Relaxed structures from a DFT study of F on O's site in HfSiO4 (I41/amd)

They can include metastable forms and reference structures, such as a clean host or a free molecule. Learned potentials proposed many of the starting structures, and made any amorphous part.

A periodic cell (FHf30O119Si30, charge -1), relaxed in r2SCAN:
180
Lattice="9.8719 3.2906 8.956 3.2906 -9.8719 -8.956 -3.2906 9.8719 -8.956" pbc="T T T"
O 0.003 1.208 -16.007
Si 0.007 -0.005 -14.931
O 1.21 -3.303 -14.51
O 1.216 0.002 -13.851
Hf 3.316 -0.029 -13.424
Si 0.015 3.29 -13.44
O 3.251 -2.1 -13.007
O 3.334 2.062 -13.013
O 0.007 2.078 -12.363
O 0.01 4.504 -12.361
Hf 0.011 0.004 -11.957
Si 3.281 -3.31 -11.932
Si 3.313 3.285 -11.946
O 2.08 -0.001 -11.518
O 4.51 -0.01 -11.488
O -2.074 6.57 -11.512
O 2.071 -3.307 -10.853
O 4.498 -3.299 -10.857
O 2.087 3.285 -10.876
O 4.511 3.319 -10.855
Hf 0.014 3.291 -10.454
Hf 6.578 3.282 -10.45
Si 3.29 -6.585 -10.445
Si 3.285 0.006 -10.432
O 6.579 -1.227 -10.007
O 0.02 1.22 -10.047
O 6.582 1.209 -9.989
O 0.014 5.362 -10.028
O 3.294 -7.798 -9.37
O 3.295 -5.37 -9.369
O 3.281 -1.213 -9.359
O 3.285 1.223 -9.36
O 3.285 5.374 -9.366
Si 0.012 0.006 -8.973
Si 0.004 6.577 -8.95
Hf 3.289 -3.29 -8.948
Si 6.579 -0.009 -8.933
Hf 3.293 3.32 -8.948
O 1.224 -3.277 -8.531
O 5.368 -3.3 -8.533
O 1.213 3.292 -8.541
O 5.363 3.286 -8.531
O 7.798 3.284 -8.532
O 5.367 -6.599 -7.886
O 1.211 -0.009 -7.884
O 5.362 -0.014 -7.861
O 7.796 -0.019 -7.861
O -1.216 6.56 -7.88
O 1.213 6.596 -7.868
Hf 3.298 -6.587 -7.458
Si 6.585 -3.299 -7.459
Hf 3.279 0.008 -7.454
Si 0 3.29 -7.464
Si 6.581 3.287 -7.464
Hf 3.29 6.701 -7.422
O 3.295 -4.508 -7.043
O 3.296 -2.077 -7.041
O 3.279 2.092 -7.046
O 9.876 2.067 -7.044
O 3.285 4.541 -7.042
O 6.59 -4.514 -6.387
O 6.586 -2.086 -6.382
O -0.006 2.072 -6.392
O 6.58 2.07 -6.39
O -0.003 4.501 -6.384
O 6.58 4.504 -6.39
O -0.048 8.635 -6.399
Hf 6.622 -6.594 -5.981
Si 3.29 -3.293 -5.966
Hf 6.575 -0.008 -5.961
Si 3.283 3.319 -5.982
Hf 0 6.578 -5.964
Hf 6.586 6.585 -5.963
O 4.521 -6.593 -5.555
O 2.06 -0.015 -5.556
O 8.67 6.574 -5.557
O 4.495 0.001 -5.549
O 8.653 0 -5.544
O 2.071 6.6 -5.534
O 4.509 6.601 -5.533
O 2.078 -3.292 -4.89
O 4.509 -3.296 -4.893
O 8.659 -3.311 -4.875
O 2.069 3.293 -4.899
O 4.5 3.291 -4.908
O 8.658 3.288 -4.909
O 2.029 9.636 -4.851
O 4.552 9.638 -4.85
Hf 6.583 -3.301 -4.471
Si 3.273 -0.008 -4.481
Si 9.871 0.003 -4.475
Hf -0.006 3.275 -4.479
Hf 6.579 3.291 -4.496
Si 3.29 6.585 -4.465
O 6.588 -5.373 -4.065
O 6.578 -1.217 -4.067
O -0.008 1.204 -4.07
O 6.576 1.215 -4.063
O -0.003 5.349 -4.053
O 6.583 5.362 -4.065
O 6.624 7.779 -4.055
O 3.281 -1.222 -3.405
O 9.875 -1.21 -3.398
O 3.275 1.209 -3.411
O 9.877 1.219 -3.406
O 3.286 5.349 -3.413
F 9.87 -5.296 -3.312
O 3.289 7.748 -3.335
Hf 3.286 -3.293 -2.986
Hf 9.868 -3.263 -2.959
Si 6.576 -0.002 -2.987
Hf 3.284 3.282 -3.003
Si 6.594 6.57 -2.98
Hf 3.29 9.814 -2.952
O 5.366 -3.285 -2.564
O 7.792 -3.278 -2.555
O 11.943 -3.296 -2.558
O 1.207 3.279 -2.573
O 5.361 3.316 -2.603
O 7.802 3.32 -2.604
O 5.364 9.856 -2.532
O 1.201 -0.015 -1.921
O 5.352 -0.011 -1.928
O 7.801 -0.009 -1.928
O 5.375 6.578 -1.908
O 7.807 6.576 -1.905
Si 6.575 -3.288 -1.478
Hf 3.283 -0.009 -1.497
Hf 9.865 0.007 -1.485
Si 6.582 3.312 -1.54
Hf 3.291 6.562 -1.487
Si 6.588 9.867 -1.477
O 9.86 -4.502 -1.055
O 3.277 -2.086 -1.076
O 9.881 -2.076 -1.069
O 3.283 2.069 -1.094
O 9.875 2.081 -1.091
O 3.269 4.495 -1.092
O 6.581 2.089 -0.503
O 6.581 4.524 -0.455
O 6.577 -2.075 -0.399
O 6.589 8.654 -0.398
O 6.584 11.083 -0.406
Si 9.869 -3.288 0.015
Hf 6.575 0.002 0.008
Si 3.276 3.281 -0.018
Hf 6.586 6.587 0.007
O 2.062 0.007 0.415
O 4.476 -0.029 0.387
O 8.68 -0.022 0.39
O 4.506 6.573 0.417
O 8.659 6.582 0.416
O 4.502 3.308 1.033
O 8.658 3.315 1.034
O 8.657 -3.267 1.093
O 11.092 -3.298 1.08
Hf 6.58 3.312 1.41
Si 3.285 -0.018 1.487
Si 9.871 -0.013 1.492
Hf 6.583 9.862 1.506
O 6.578 1.218 1.691
O 6.581 5.37 1.89
O 6.577 7.785 1.934
O 6.58 -1.108 1.951
O 9.916 -1.23 2.559
O 3.327 1.194 2.566
O 9.831 1.199 2.569
Hf 9.829 3.281 2.973
Si 6.579 6.552 2.999
Si 6.58 0.246 3.089
O 5.369 3.231 3.35
O 7.792 3.231 3.35
Si 6.58 2.341 4.063
O 7.79 6.561 4.078
Hf 9.848 -0.028 4.487
O 9.828 2.059 4.9
O 6.581 2.1 5.682
Si 9.849 3.283 5.964
O 8.65 3.317 7.055
Hf 9.868 3.289 8.952
